Relaxed structures from a DFT study of an adlayer of atomic N on Co(0001)

They can include metastable forms and reference structures, such as a clean host or a free molecule. Learned potentials proposed many of the starting structures, and made any amorphous part.

A slab (Co64N13, net moment 85.4 μB), relaxed in rev-vdW-DF2 with the first 32 atoms held:
77
Lattice="9.913 0 0 -4.9565 8.5849 0 0 0 20" pbc="T T F"
Co 0 1.431 6
Co 2.478 1.431 6
Co 4.957 1.431 6
Co 7.435 1.431 6
Co -1.239 3.577 6
Co 1.239 3.577 6
Co 3.717 3.577 6
Co 6.196 3.577 6
Co -2.478 5.723 6
Co 0 5.723 6
Co 2.478 5.723 6
Co 4.957 5.723 6
Co -3.717 7.87 6
Co -1.239 7.87 6
Co 1.239 7.87 6
Co 3.717 7.87 6
Co 1.239 0.715 8.001
Co 3.717 0.715 8.001
Co 6.196 0.715 8.001
Co 8.674 0.715 8.001
Co 0 2.862 8.001
Co 2.478 2.862 8.001
Co 4.957 2.862 8.001
Co 7.435 2.862 8.001
Co -1.239 5.008 8.001
Co 1.239 5.008 8.001
Co 3.717 5.008 8.001
Co 6.196 5.008 8.001
Co -2.478 7.154 8.001
Co 0 7.154 8.001
Co 2.478 7.154 8.001
Co 4.957 7.154 8.001
Co 0.001 1.418 9.99
Co 2.473 1.411 9.989
Co 7.44 1.413 9.989
Co -1.24 3.575 9.98
Co 1.243 3.575 9.981
Co 3.732 3.591 9.99
Co 6.184 3.591 9.989
Co -2.488 5.729 9.989
Co 0.001 5.726 9.98
Co 2.49 5.729 9.99
Co -1.257 7.873 9.989
Co 1.257 7.874 9.989
Co 4.955 1.432 10.059
Co 4.958 5.732 10.057
Co -3.725 7.864 10.057
Co 3.727 7.864 10.056
Co 2.464 2.87 11.969
Co 7.451 2.873 11.972
Co -0.002 7.134 11.972
Co 3.74 0.727 12.115
Co 6.172 0.729 12.111
Co 4.957 2.836 12.115
Co 0.001 2.887 12.057
Co -1.221 4.997 12.058
Co 1.218 4.994 12.057
Co 1.25 0.741 12.166
Co 8.66 0.744 12.162
Co 3.701 4.985 12.166
Co 6.21 4.987 12.165
Co -2.453 7.152 12.165
Co 2.447 7.152 12.162
Co 4.952 7.157 12.26
N 2.55 1.519 13.1
N 7.363 1.52 13.096
N 0 1.563 13.133
N 3.677 3.471 13.1
N 6.24 3.474 13.1
N -0.002 4.294 13.077
N -2.364 5.657 13.139
N 2.364 5.658 13.133
N -1.128 7.882 13.1
N 1.126 7.887 13.096
N 4.958 5.672 13.221
N -3.672 7.894 13.221
N 3.67 7.897 13.217

A slab (Co64N13, net moment 85.9 μB), relaxed in rev-vdW-DF2 with the first 32 atoms held:
77
Lattice="9.913 0 0 -4.9565 8.5849 0 0 0 20" pbc="T T F"
Co 0 1.431 6
Co 2.478 1.431 6
Co 4.957 1.431 6
Co 7.435 1.431 6
Co -1.239 3.577 6
Co 1.239 3.577 6
Co 3.717 3.577 6
Co 6.196 3.577 6
Co -2.478 5.723 6
Co 0 5.723 6
Co 2.478 5.723 6
Co 4.957 5.723 6
Co -3.717 7.87 6
Co -1.239 7.87 6
Co 1.239 7.87 6
Co 3.717 7.87 6
Co 1.239 0.715 8.001
Co 3.717 0.715 8.001
Co 6.196 0.715 8.001
Co 8.674 0.715 8.001
Co 0 2.862 8.001
Co 2.478 2.862 8.001
Co 4.957 2.862 8.001
Co 7.435 2.862 8.001
Co -1.239 5.008 8.001
Co 1.239 5.008 8.001
Co 3.717 5.008 8.001
Co 6.196 5.008 8.001
Co -2.478 7.154 8.001
Co 0 7.154 8.001
Co 2.478 7.154 8.001
Co 4.957 7.154 8.001
Co 0.018 1.446 10.005
Co 2.466 1.438 10.05
Co 4.945 1.418 9.957
Co 7.434 1.447 9.997
Co -1.219 3.6 10.038
Co 3.7 3.56 9.997
Co 6.201 3.572 9.969
Co 0.007 5.707 10.05
Co 2.482 5.715 9.959
Co 4.975 5.695 9.967
Co -3.707 7.88 10.02
Co -1.26 7.867 10.012
Co 1.224 7.866 9.987
Co 3.718 7.89 9.962
Co 1.254 3.586 10.07
Co -2.447 5.721 10.059
Co 4.892 7.09 11.887
Co 4.981 2.832 12.016
Co 7.439 2.87 12.05
Co 3.795 5.009 12.01
Co 0.007 7.183 12.047
Co 2.513 7.226 11.999
Co 3.709 0.723 12.109
Co 6.206 0.708 12.054
Co 8.634 0.735 12.076
Co 6.178 4.989 12.055
Co 1.18 0.668 12.22
Co 0.015 2.872 12.193
Co 2.509 2.876 12.248
Co 1.327 5.081 12.218
Co -2.524 7.152 12.224
Co -1.239 5.028 12.359
N 2.714 5.892 13.046
N 7.415 0.003 13.084
N 5.045 1.391 13.091
N 6.207 3.56 13.086
N 3.831 3.669 13.117
N -4.005 7.699 13.092
N -1.199 7.852 13.133
N -0.138 1.375 13.175
N 2.453 1.388 13.193
N -1.315 3.491 13.208
N 1.248 3.625 13.224
N -2.63 5.694 13.233
N 0.072 5.851 13.184

A slab (Co64N13, net moment 86.1 μB), relaxed in rev-vdW-DF2 with the first 32 atoms held:
77
Lattice="9.913 0 0 -4.9565 8.5849 0 0 0 20" pbc="T T F"
Co 0 1.431 6
Co 2.478 1.431 6
Co 4.957 1.431 6
Co 7.435 1.431 6
Co -1.239 3.577 6
Co 1.239 3.577 6
Co 3.717 3.577 6
Co 6.196 3.577 6
Co -2.478 5.723 6
Co 0 5.723 6
Co 2.478 5.723 6
Co 4.957 5.723 6
Co -3.717 7.87 6
Co -1.239 7.87 6
Co 1.239 7.87 6
Co 3.717 7.87 6
Co 1.239 0.715 8.001
Co 3.717 0.715 8.001
Co 6.196 0.715 8.001
Co 8.674 0.715 8.001
Co 0 2.862 8.001
Co 2.478 2.862 8.001
Co 4.957 2.862 8.001
Co 7.435 2.862 8.001
Co -1.239 5.008 8.001
Co 1.239 5.008 8.001
Co 3.717 5.008 8.001
Co 6.196 5.008 8.001
Co -2.478 7.154 8.001
Co 0 7.154 8.001
Co 2.478 7.154 8.001
Co 4.957 7.154 8.001
Co -0.02 5.735 9.925
Co -0.003 1.408 10.012
Co 2.483 1.432 9.999
Co 4.98 1.412 10.042
Co -1.257 3.556 9.987
Co 1.245 3.568 9.98
Co 3.739 3.564 10.03
Co 6.224 3.566 10.042
Co -2.495 5.715 9.983
Co 2.489 5.723 9.98
Co 4.958 5.718 9.999
Co -3.718 7.87 10.011
Co -1.241 7.888 9.983
Co 1.248 7.895 9.987
Co 3.735 7.883 10.012
Co 7.432 1.433 10.151
Co 1.193 5.035 11.904
Co 0.055 2.867 11.997
Co -1.189 5.038 11.969
Co -0.002 7.096 11.969
Co 2.501 7.103 11.997
Co 1.281 0.728 12.138
Co 2.475 2.929 12.106
Co 4.969 2.854 12.092
Co 3.658 4.977 12.106
Co -2.47 7.149 12.05
Co 4.967 7.112 12.138
Co 3.73 0.713 12.151
Co 6.204 4.998 12.151
Co 8.708 0.696 12.274
Co 6.215 0.649 12.393
Co 7.502 2.877 12.393
N 0.072 1.544 13.148
N 2.513 1.579 13.137
N -1.003 3.711 13.089
N 2.299 4.396 13.061
N 4.846 5.619 13.137
N -2.374 5.695 13.079
N 1.241 7.598 13.089
N -1.163 7.794 13.079
N 3.656 7.75 13.148
N -3.695 7.856 13.139
N 4.926 1.5 13.212
N 6.12 3.569 13.212
N 7.476 1.407 13.367

A slab (Co64N14, net moment 86.3 μB), relaxed in rev-vdW-DF2 with the first 32 atoms held:
78
Lattice="9.913 0 0 -4.9565 8.5849 0 0 0 20" pbc="T T F"
Co 0 1.431 6
Co 2.478 1.431 6
Co 4.957 1.431 6
Co 7.435 1.431 6
Co -1.239 3.577 6
Co 1.239 3.577 6
Co 3.717 3.577 6
Co 6.196 3.577 6
Co -2.478 5.723 6
Co 0 5.723 6
Co 2.478 5.723 6
Co 4.957 5.723 6
Co -3.717 7.87 6
Co -1.239 7.87 6
Co 1.239 7.87 6
Co 3.717 7.87 6
Co 1.239 0.715 8.001
Co 3.717 0.715 8.001
Co 6.196 0.715 8.001
Co 8.674 0.715 8.001
Co 0 2.862 8.001
Co 2.478 2.862 8.001
Co 4.957 2.862 8.001
Co 7.435 2.862 8.001
Co -1.239 5.008 8.001
Co 1.239 5.008 8.001
Co 3.717 5.008 8.001
Co 6.196 5.008 8.001
Co -2.478 7.154 8.001
Co 0 7.154 8.001
Co 2.478 7.154 8.001
Co 4.957 7.154 8.001
Co 2.467 1.416 10.008
Co 4.957 1.425 9.97
Co 7.445 1.417 10.011
Co -1.222 3.575 10.011
Co 1.221 3.574 10.01
Co 3.709 3.572 9.986
Co 6.203 3.573 9.987
Co -2.473 5.726 9.97
Co 0 5.729 10.015
Co 2.473 5.726 9.971
Co 4.956 5.732 9.986
Co -3.711 7.886 10.008
Co -1.232 7.865 10.014
Co 1.234 7.866 10.015
Co 3.711 7.886 10.01
Co -0.001 1.431 10.095
Co 2.496 2.874 12.024
Co 4.955 2.886 12.048
Co 7.413 2.873 12.025
Co 6.174 4.996 12.048
Co 4.954 7.132 12.024
Co 3.721 0.73 12.095
Co 6.186 0.728 12.099
Co -1.255 5.009 12.099
Co 1.25 5.008 12.102
Co 3.733 4.998 12.051
Co -2.49 7.142 12.095
Co 2.483 7.144 12.102
Co -0.005 7.156 12.157
Co 1.243 0.713 12.255
Co 8.668 0.713 12.26
Co -0.002 2.867 12.261
N 2.525 1.53 13.149
N 4.954 1.553 13.104
N 4.954 4.293 13.066
N -2.586 5.663 13.104
N 2.582 5.663 13.109
N -3.78 7.779 13.149
N 7.385 1.529 13.15
N -1.349 3.57 13.15
N 1.349 3.57 13.151
N -0.001 5.694 13.159
N 3.778 7.777 13.151
N -1.27 7.886 13.153
N 1.264 7.884 13.159
N 0.001 1.429 13.324

A slab (Co64N14, net moment 85.9 μB), relaxed in rev-vdW-DF2 with the first 32 atoms held:
78
Lattice="9.913 0 0 -4.9565 8.5849 0 0 0 20" pbc="T T F"
Co 0 1.431 6
Co 2.478 1.431 6
Co 4.957 1.431 6
Co 7.435 1.431 6
Co -1.239 3.577 6
Co 1.239 3.577 6
Co 3.717 3.577 6
Co 6.196 3.577 6
Co -2.478 5.723 6
Co 0 5.723 6
Co 2.478 5.723 6
Co 4.957 5.723 6
Co -3.717 7.87 6
Co -1.239 7.87 6
Co 1.239 7.87 6
Co 3.717 7.87 6
Co 1.239 0.715 8.001
Co 3.717 0.715 8.001
Co 6.196 0.715 8.001
Co 8.674 0.715 8.001
Co 0 2.862 8.001
Co 2.478 2.862 8.001
Co 4.957 2.862 8.001
Co 7.435 2.862 8.001
Co -1.239 5.008 8.001
Co 1.239 5.008 8.001
Co 3.717 5.008 8.001
Co 6.196 5.008 8.001
Co -2.478 7.154 8.001
Co 0 7.154 8.001
Co 2.478 7.154 8.001
Co 4.957 7.154 8.001
Co -0.014 1.439 10.025
Co 2.479 1.44 9.975
Co 4.966 1.448 10.009
Co 7.443 1.433 10.037
Co -1.236 3.568 10.037
Co 1.23 3.57 10.013
Co 3.735 3.566 10.018
Co -2.489 5.706 10.009
Co 0 5.708 9.965
Co 2.477 5.724 10.011
Co 4.974 5.713 10.018
Co -3.725 7.864 9.975
Co -1.247 7.874 9.961
Co 1.252 7.877 9.965
Co 3.719 7.881 10.013
Co 6.19 3.58 10.075
Co -0.032 7.173 11.928
Co 1.234 0.718 12.039
Co 3.716 0.674 11.999
Co 3.695 5.02 12.049
Co -2.443 7.176 11.999
Co 6.196 0.685 12.106
Co 2.487 2.841 12.1
Co -1.213 5.022 12.106
Co 1.263 5.045 12.057
Co 2.458 7.114 12.057
Co 4.979 7.156 12.1
Co 8.67 0.68 12.214
Co 0.028 2.882 12.214
Co 7.429 2.864 12.19
Co 4.939 2.844 12.265
Co 6.202 5.031 12.265
N 4.89 1.314 13.136
N 2.529 1.365 13.085
N 1.316 3.689 13.143
N -2.411 5.839 13.136
N 0.065 5.822 13.057
N 3.659 7.746 13.143
N 1.186 7.763 13.057
N -3.636 7.857 13.085
N 0.036 1.41 13.185
N 7.404 1.399 13.21
N -1.228 3.619 13.21
N 3.664 3.666 13.17
N 4.853 5.724 13.17
N 6.191 3.579 13.276

A slab (Co64N14, net moment 86 μB), relaxed in rev-vdW-DF2 with the first 32 atoms held:
78
Lattice="9.913 0 0 -4.9565 8.5849 0 0 0 20" pbc="T T F"
Co 0 1.431 6
Co 2.478 1.431 6
Co 4.957 1.431 6
Co 7.435 1.431 6
Co -1.239 3.577 6
Co 1.239 3.577 6
Co 3.717 3.577 6
Co 6.196 3.577 6
Co -2.478 5.723 6
Co 0 5.723 6
Co 2.478 5.723 6
Co 4.957 5.723 6
Co -3.717 7.87 6
Co -1.239 7.87 6
Co 1.239 7.87 6
Co 3.717 7.87 6
Co 1.239 0.715 8.001
Co 3.717 0.715 8.001
Co 6.196 0.715 8.001
Co 8.674 0.715 8.001
Co 0 2.862 8.001
Co 2.478 2.862 8.001
Co 4.957 2.862 8.001
Co 7.435 2.862 8.001
Co -1.239 5.008 8.001
Co 1.239 5.008 8.001
Co 3.717 5.008 8.001
Co 6.196 5.008 8.001
Co -2.478 7.154 8.001
Co 0 7.154 8.001
Co 2.478 7.154 8.001
Co 4.957 7.154 8.001
Co -0.009 1.456 9.946
Co -3.7 7.849 9.946
Co 2.484 1.434 9.994
Co 4.952 1.423 10.032
Co 7.414 1.426 9.98
Co -1.237 3.603 9.989
Co 1.257 3.604 10.019
Co 3.711 3.575 10.03
Co 6.186 3.57 9.981
Co -2.455 5.711 9.989
Co 4.943 5.706 9.979
Co -1.208 7.87 10.019
Co 3.706 7.862 9.98
Co 0.012 5.73 10.088
Co 2.479 5.739 10.085
Co 1.254 7.863 10.088
Co 1.149 0.665 11.863
Co 8.709 0.778 11.966
Co -0.012 2.832 12
Co 7.43 2.878 12.033
Co 6.207 4.996 12.033
Co -2.51 7.158 11.999
Co 5.028 7.152 11.965
Co 4.945 2.857 12.123
Co 3.653 0.714 12.158
Co 6.214 0.733 12.198
Co 2.444 2.808 12.157
Co -1.239 5.009 12.234
Co 3.74 5.018 12.19
Co 1.254 4.995 12.281
Co -0.004 7.174 12.281
Co 2.572 7.209 12.325
N 2.185 1.263 13.053
N 7.563 1.443 13.103
N -1.192 3.488 13.127
N 6.213 3.587 13.128
N -2.532 5.807 13.126
N 5.029 5.826 13.102
N 3.994 8.028 13.053
N 4.906 1.414 13.175
N 1.146 3.465 13.163
N 3.676 3.545 13.174
N -1.384 7.844 13.162
N -0.008 5.718 13.307
N 2.516 5.734 13.276
N 1.268 7.896 13.277
